Relaxed point defects in ZrAl4C4 (P-3m1)

Each is one defect in a periodic cell, named by the atoms that it adds and removes. Nearby atoms may have rearranged, and its site needn't be the most stable one. Unless it was free, the lattice is the bulk crystal's, which may come from another functional.

One Zr vacancy (Al56C56Zr13), relaxed in r2SCAN:
125
Lattice="-8.3507 -2.8928 0 1.6701 8.6784 0 5.0104 14.4639 -21.993" pbc="T T T"
C 4.997 20.236 -21.968
C 3.5 17.138 -21.784
C 3.799 16.325 -20.761
Zr -0.13 13.474 -20.67
Zr 3.247 13.469 -20.605
Zr 1.464 16.349 -20.644
Zr -1.737 16.386 -20.626
Zr 3.402 19.303 -20.563
Zr 0.09 19.266 -20.527
C 3.657 15.656 -19.586
C 1.71 12.57 -19.254
C -1.67 18.401 -19.255
C -1.56 12.485 -19.205
C -0.048 15.422 -19.222
C 1.676 18.304 -19.243
C 5.014 18.476 -19.154
Al -3.229 11.659 -18.411
Al -1.779 14.429 -18.386
Al 3.433 17.449 -18.36
Al 0.03 11.563 -18.301
Al 1.374 14.346 -18.276
Al -0.032 17.366 -18.312
Al 5.059 20.324 -18.292
C -3.352 11.605 -16.46
C 0.015 11.577 -16.379
C 3.347 11.606 -16.369
C -1.677 14.472 -16.42
C 1.651 14.478 -16.41
C -0.009 17.378 -16.393
C 3.34 17.363 -16.43
Al 0.002 9.645 -16.084
Al -3.341 9.684 -16.081
Al -1.667 12.549 -16.101
Al 3.331 15.44 -16.093
Al -0.031 15.453 -16.068
Al 5.015 18.344 -16.104
Al 1.677 12.542 -16.034
Al -3.344 11.596 -14.253
Al -1.684 14.468 -14.263
Al 3.345 17.369 -14.258
Al -1.675 8.697 -14.248
Al -0.004 11.575 -14.249
Al 3.35 11.587 -14.248
Al 1.658 14.482 -14.233
C -5.013 6.764 -13.909
C 0.003 9.646 -13.909
C -3.337 9.671 -13.906
C -1.673 12.543 -13.911
C 1.668 12.551 -13.901
C -0.014 15.442 -13.91
C 3.333 15.441 -13.919
Al -5.011 6.753 -11.994
Al -1.681 6.756 -11.993
Al 0.002 9.643 -11.994
Al -3.339 9.656 -11.991
Al -1.672 12.539 -11.994
Al 1.669 12.539 -11.988
Al 3.338 15.435 -11.996
C -3.342 5.787 -10.998
C -1.672 8.681 -10.998
C 1.67 8.678 -10.999
C -3.343 11.576 -10.998
C -0.001 11.571 -10.999
C 3.34 11.575 -10.998
C 1.668 14.468 -11.002
Al -5.012 4.82 -10.003
Al -3.344 7.716 -10.003
Al -0.001 7.712 -10.003
Al -1.667 10.605 -10.003
Al 1.67 10.604 -10.004
Al -0.002 13.499 -10.005
Al 3.34 13.503 -10.003
C -5.01 4.811 -8.087
C -1.669 4.812 -8.09
C -3.343 7.705 -8.087
C 0.001 7.707 -8.088
C -1.667 10.597 -8.088
C 1.672 10.596 -8.088
C 3.341 13.494 -8.087
Al -5.006 2.883 -7.747
Al -3.34 5.775 -7.747
Al -0.001 5.78 -7.745
Al -5.012 8.672 -7.748
Al -1.67 8.667 -7.745
Al 1.672 8.668 -7.743
Al 0.003 11.561 -7.747
Al -6.681 1.923 -5.918
Al -5.008 4.81 -5.917
Al -1.669 4.808 -5.922
Al -3.345 7.7 -5.918
Al 0.005 7.704 -5.911
Al -1.662 10.593 -5.916
Al 1.67 10.592 -5.916
C -5.004 2.879 -5.591
C -1.665 2.88 -5.588
C -3.338 5.771 -5.594
C -0.002 5.775 -5.591
C -5.014 8.671 -5.591
C -1.672 8.664 -5.597
C 1.676 8.666 -5.582
Al -6.684 -0.003 -3.669
Al -4.992 2.87 -3.669
Al -1.654 2.898 -3.654
Al -3.321 5.76 -3.665
Al -0.026 5.759 -3.661
Al -1.681 8.621 -3.675
Al 1.687 8.657 -3.646
C -3.355 7.684 -2.772
C 0 7.7 -2.752
C -6.691 1.937 -2.749
C -3.299 1.893 -2.74
C -0.002 1.892 -2.709
C -4.999 4.793 -2.728
C -1.672 4.782 -2.734
Zr -1.756 0.934 -1.45
Zr -6.675 3.749 -1.416
Zr -3.408 3.908 -1.352
Zr -4.914 6.833 -1.409
Zr -4.996 0.95 -1.348
Zr 0.07 3.809 -1.316
Zr -1.631 6.703 -1.318
C -6.603 0.004 -0.11
C -3.339 -0.007 -0.008
C -5.017 2.906 -0.01
C -3.366 5.766 0

One Al vacancy (Al55C56Zr14), relaxed in r2SCAN:
125
Lattice="-8.3507 -2.8928 0 1.6701 8.6784 0 5.0104 14.4639 -21.993" pbc="T T T"
C 1.67 14.457 -21.984
Zr 0.002 19.283 -20.654
Zr 0.002 13.495 -20.635
Zr 3.345 13.498 -20.636
Zr -1.669 16.391 -20.639
Zr 1.672 16.392 -20.636
Zr 5.013 16.391 -20.639
Zr 3.342 19.283 -20.64
C -1.669 12.539 -19.206
C 1.671 12.537 -19.207
C 0.003 15.433 -19.209
C 3.345 15.433 -19.204
C -1.67 18.325 -19.204
C 1.674 18.326 -19.209
C 5.013 18.325 -19.206
Al -3.333 11.578 -18.351
Al -0.001 11.577 -18.35
Al -1.663 14.473 -18.352
Al 1.676 14.471 -18.354
Al 0.005 17.369 -18.354
Al 5.011 20.255 -18.351
Al 3.343 17.367 -18.35
C -3.334 11.592 -16.387
C 0 11.599 -16.394
C 3.345 11.587 -16.392
C -1.658 14.486 -16.397
C 1.69 14.487 -16.404
C 0.01 17.39 -16.404
C 3.35 17.379 -16.388
Al -3.337 9.666 -16.156
Al 3.356 15.456 -16.162
Al 0.016 9.673 -16.135
Al -1.669 12.559 -16.147
Al 1.671 12.559 -16.13
Al 0.018 15.457 -16.128
Al 5.019 18.335 -16.148
Al -1.647 8.712 -14.32
Al -3.318 11.6 -14.264
Al -0.008 11.612 -14.276
Al 3.328 11.598 -14.297
Al -1.648 14.485 -14.299
Al 1.69 14.494 -14.309
Al 3.354 17.386 -14.25
C 0.028 15.468 -13.963
C -4.991 6.777 -13.872
C -3.334 9.667 -13.886
C 0.012 9.678 -13.899
C 1.671 12.57 -13.918
C 3.359 15.452 -13.852
C -1.672 12.57 -13.845
Al -1.622 6.772 -12.078
Al -4.797 6.801 -11.989
Al -3.334 9.359 -12.045
Al -0.089 9.762 -12.013
Al 1.647 12.578 -12.033
Al 3.305 15.376 -11.971
Al -1.689 12.753 -11.94
C -3.161 5.949 -11.081
C -4.996 8.717 -10.976
C -1.686 8.758 -10.971
C -0.01 11.643 -10.971
C 1.699 14.497 -10.976
C -3.375 11.926 -10.715
Al -0.141 7.705 -9.98
Al -1.601 10.626 -9.952
Al 1.65 10.752 -9.994
Al -0.033 13.579 -9.983
Al -3.302 7.647 -9.936
Al 3.276 13.475 -9.941
C -5.054 4.08 -9.614
C -5.036 4.728 -8.505
C -1.699 4.787 -8.073
C 0 7.688 -8.089
C -1.68 10.581 -8.056
C 1.683 10.557 -8.102
C -3.355 7.66 -8.042
C 3.316 13.468 -8.047
Al -3.355 5.74 -7.666
Al -0.024 5.759 -7.677
Al -5.012 8.646 -7.677
Al 1.653 8.648 -7.694
Al -1.679 8.651 -7.665
Al 0 11.535 -7.681
Al -5.027 2.779 -7.609
Al -6.718 1.893 -5.82
Al -1.679 4.785 -5.845
Al -3.349 7.684 -5.844
Al -0.009 7.684 -5.823
Al -1.654 10.575 -5.817
Al 1.676 10.577 -5.823
C -5.021 2.86 -5.589
C -1.662 2.861 -5.581
C -3.366 5.74 -5.604
C -0.021 5.764 -5.577
C -5.015 8.647 -5.575
C -1.676 8.647 -5.575
C 1.68 8.638 -5.617
Al -5.019 4.782 -5.333
Al -6.684 -0.025 -3.621
Al -5.016 2.789 -3.602
Al -1.669 2.88 -3.623
Al -3.279 5.803 -3.614
Al -0.007 5.768 -3.621
Al -1.676 8.656 -3.618
Al 1.6 8.697 -3.614
C -5.016 4.8 -2.949
C -6.688 1.902 -2.785
C -3.338 1.906 -2.785
C -0.008 1.915 -2.786
C -1.666 4.808 -2.783
C -3.339 7.699 -2.781
C -0.007 7.7 -2.785
Zr -5.013 0.944 -1.321
Zr -1.678 0.958 -1.324
Zr -6.691 3.842 -1.341
Zr -3.334 3.842 -1.342
Zr -0.001 3.847 -1.338
Zr -5.013 6.748 -1.341
Zr -1.667 6.742 -1.323
C -6.681 -0.014 -0.001
C -5.012 2.891 -0.008
C -1.676 2.89 -0.002
C -6.677 5.777 -0.008
C -3.344 5.775 -0.008
C 0.007 5.783 -0.001
